Relaxed surfaces of YVO4 (Cmcm)

Miller indices refer to the conventional cell with roughly a = 5.9 Å, b = 8.8 Å, c = 7.0 Å. A slab's termination, or an adsorbate's site, needn't be the most stable one. Unless it was free, the lattice is the bulk crystal's, which may come from another functional.

A (112) slab (32 O, 8 V and 8 Y atoms), relaxed in r2SCAN with the first 24 atoms held:
48
Lattice="5.1973 0 0 -1.2323 11.9861 0 0 0 27.5244" pbc="T T F"
O 3.817 4.586 11.258
O -0.269 7.923 11.525
O 2.596 1.742 11.664
V 1.346 7.368 11.938
O 0.602 11.077 11.927
Y 1.983 3.851 12.326
Y 3.965 9.844 12.326
V 2.619 0.334 12.714
O 2.131 8.611 12.726
O 1.369 5.96 12.988
O 3.002 11.766 13.128
O 0.148 3.117 13.394
O 1.834 0.735 14.13
O 2.946 4.072 14.397
O -0.619 9.877 14.536
V 4.56 3.517 14.81
O 3.817 7.226 14.799
Y 0 0 15.198
Y 1.983 5.993 15.198
O 0.148 4.76 15.598
V -0.595 8.469 15.586
O 4.584 2.109 15.86
O 1.019 7.915 16
O 2.131 11.251 16.266
O 3.882 9.516 7.975
O 2.043 11.796 8.574
O 3.733 3.104 8.941
V 3.435 10.903 8.906
O -0.509 5.806 9.017
O 0.636 0.114 9.19
Y 2.206 1.595 9.477
Y 3.934 7.822 9.465
V 4.614 4.274 9.812
O 0.986 3.546 10.229
O 3.209 9.924 10.346
O 2.111 7.097 10.456
O 3.837 8.741 17.068
O 2.739 5.913 17.178
O 0.997 0.306 17.296
V 1.334 11.563 17.713
Y -0.224 2.257 18.047
Y 2.014 8.016 18.059
O 1.346 3.737 18.334
O 1.259 10.032 18.507
O 3.447 0.747 18.583
V 2.512 4.935 18.618
O 3.905 4.042 18.95
O 2.065 6.321 19.55

A (021) slab (48 O, 12 V and 12 Y atoms), relaxed in r2SCAN with the first 30 atoms held:
72
Lattice="8.8517 0 0 3.7751 10.9276 0 0 0 26.3978" pbc="T T F"
O 8.427 3.205 11.094
O 10.315 8.668 11.094
Y 4.788 4.462 11.349
Y 6.675 9.926 11.349
O 8.112 0.256 11.605
O 10 5.719 11.605
O 5.672 2.657 12.454
O 6.598 5.336 12.454
O 7.56 8.12 12.454
O 8.485 10.8 12.454
O 3.373 4.951 13.024
O 5.261 10.414 13.024
V 8.764 0.03 13.124
V 10.651 5.494 13.124
Y 7.688 3.46 13.199
Y 9.575 8.924 13.199
V 4.724 1.426 13.274
V 6.612 6.89 13.274
O 3.15 1.97 13.374
O 5.038 7.433 13.374
O 8.777 1.584 13.944
O 9.703 4.264 13.944
O 10.665 7.048 13.944
O 11.591 9.727 13.944
O 5.376 1.201 14.793
O 7.263 6.665 14.793
Y 1.736 2.458 15.049
Y 3.624 7.922 15.049
O 6.948 3.716 15.304
O 8.836 9.179 15.304
O 3.627 1.857 8.028
O 3.795 8.546 8.367
Y 5.69 1.354 8.724
O 8.89 4.325 8.684
O 9.81 7.364 8.743
O 7.932 1.645 8.823
O 10.307 10.27 8.825
O 6.101 7.108 8.854
V 4.69 7.574 9.443
V 7.901 3.25 9.526
Y 10.572 5.497 9.549
V 2.946 1.886 9.576
O 6.149 3.473 9.555
V 9.57 8.816 9.571
Y 3.605 10.435 9.567
O 7.956 9.223 9.712
O 1.766 0.643 9.883
O 2.8 3.522 10.141
O 3.844 6.089 10.079
O 4.299 1.282 10.389
O 4.893 8.861 10.65
O 3.518 3.523 15.747
O 0.337 0.174 16.009
O 4.567 6.295 16.319
O 5.612 8.862 16.257
O 2.87 0.813 16.514
O 9.307 3.161 16.685
Y 4.806 1.949 16.831
V 7.693 3.567 16.827
Y 6.691 6.887 16.848
O 11.114 8.911 16.843
V 5.465 10.498 16.822
V 9.362 9.134 16.872
V 3.721 4.81 16.955
O 2.31 5.276 17.544
O 6.956 2.114 17.573
O 9.331 10.738 17.575
Y 7.798 0.103 17.673
O 7.453 5.02 17.655
O 8.373 8.059 17.714
O 4.616 3.838 18.031
O 4.785 10.527 18.37

A (011) slab (32 O, 8 V and 8 Y atoms), relaxed in r2SCAN with the first 16 atoms held:
48
Lattice="5.7807 0 0 0 11.2237 0 0 0 26.0616" pbc="T T F"
V 0 1.282 11.019
Y 2.89 3.325 11.652
Y 0 8.937 11.652
V 0 5.367 12.285
O 0 1.433 12.68
O 0 6.972 12.74
O 1.473 4.63 12.896
O 4.308 4.63 12.896
O 1.418 9.918 13.165
O 4.363 9.918 13.165
O 2.89 7.577 13.321
O 2.89 1.892 13.382
V 2.89 9.181 13.776
Y 0 0 14.41
Y 2.89 5.612 14.41
V 2.89 2.042 15.043
O 2.89 2.99 7.583
O 1.494 5.496 7.774
O 4.287 5.496 7.774
O 2.89 8.105 7.762
V 2.89 4.635 8.186
Y 2.89 1.333 8.891
Y 0 6.595 8.872
O 2.89 10.448 9.07
V 2.89 8.719 9.238
O 2.89 4.524 9.889
O 1.402 8.146 10.039
O 4.378 8.146 10.039
O 1.463 2.02 10.391
O 4.317 2.02 10.391
O 0 5.253 10.621
O 0 10.916 10.561
O 2.89 9.295 15.441
O 2.89 3.632 15.501
O 1.427 1.305 15.67
O 4.354 1.305 15.67
O 1.488 6.402 16.023
O 4.293 6.402 16.023
O 0 10.025 16.173
V 0 5.83 16.823
O 0 4.1 16.992
Y 0 1.991 17.17
Y 2.89 7.953 17.189
V 0 9.913 17.876
O 0 6.444 18.299
O 1.397 9.052 18.288
O 4.384 9.052 18.288
O 0 0.334 18.479

A (111) slab (48 O, 12 V and 12 Y atoms), relaxed in r2SCAN with the first 30 atoms held:
72
Lattice="8.8517 0 0 -2.3281 10.1305 0 0 0 27.271" pbc="T T F"
Y 5.8 1.333 11.64
O 7.816 2.426 11.562
Y 4.636 6.398 11.64
O 6.652 7.491 11.562
O 3.785 0.24 11.718
O 2.621 5.305 11.718
O 1.263 0.442 12.848
O 0.099 5.508 12.848
O 5.06 3.045 12.892
O 3.896 8.11 12.892
V 1.673 5.064 13.177
V 0.508 10.129 13.177
O 6.89 0.595 13.519
O 5.726 5.66 13.519
Y -0.152 1.999 13.636
Y -1.316 7.065 13.636
O 1.659 3.404 13.752
O 0.495 8.469 13.752
V 5.712 4 14.094
V 4.548 9.066 14.094
O 3.488 0.954 14.379
O 7.286 3.556 14.423
O 2.324 6.019 14.379
O 6.122 8.622 14.423
Y 2.749 2.666 15.631
O 4.764 3.759 15.553
Y 1.585 7.731 15.631
O 3.6 8.824 15.553
O 0.733 1.573 15.709
O -0.431 6.638 15.709
O 4.011 8.952 7.735
O 5.682 3.616 7.832
O 3.06 4.13 8.621
Y 5.861 9.782 8.621
O 6.47 7.665 8.786
O 0.173 1.642 8.914
O 1.617 9.618 8.907
V 4.707 3.783 9.089
V 3.107 8.883 9.144
O -0.192 4.321 9.553
Y 1.74 5.442 9.726
O 3.117 7.282 9.823
Y 2.727 1.077 9.91
O 0.154 7.048 9.885
O 4.627 2.191 9.973
O -1.139 9.545 9.985
V -1.312 7.812 10.072
O 4.232 9.88 10.12
V 0.024 2.81 10.189
O 5.27 4.981 10.19
O 1.588 2.834 10.819
O 5.797 6.23 16.452
O 2.115 4.083 17.081
V 7.361 6.254 17.082
V -0.155 1.252 17.199
O 0.825 9.315 17.151
O 2.758 6.873 17.298
O 6.196 9.65 17.286
O 4.267 1.782 17.448
O 7.231 2.016 17.386
Y 4.657 7.987 17.361
Y 5.645 3.622 17.545
O 7.576 4.743 17.718
V 4.278 0.181 18.127
V 2.678 5.281 18.182
O -1.64 7.422 18.357
O 3.44 9.576 18.364
O 0.915 1.399 18.485
O 4.325 4.934 18.65
Y -0.805 9.412 18.65
O 1.703 5.448 19.439
O 3.373 0.112 19.536
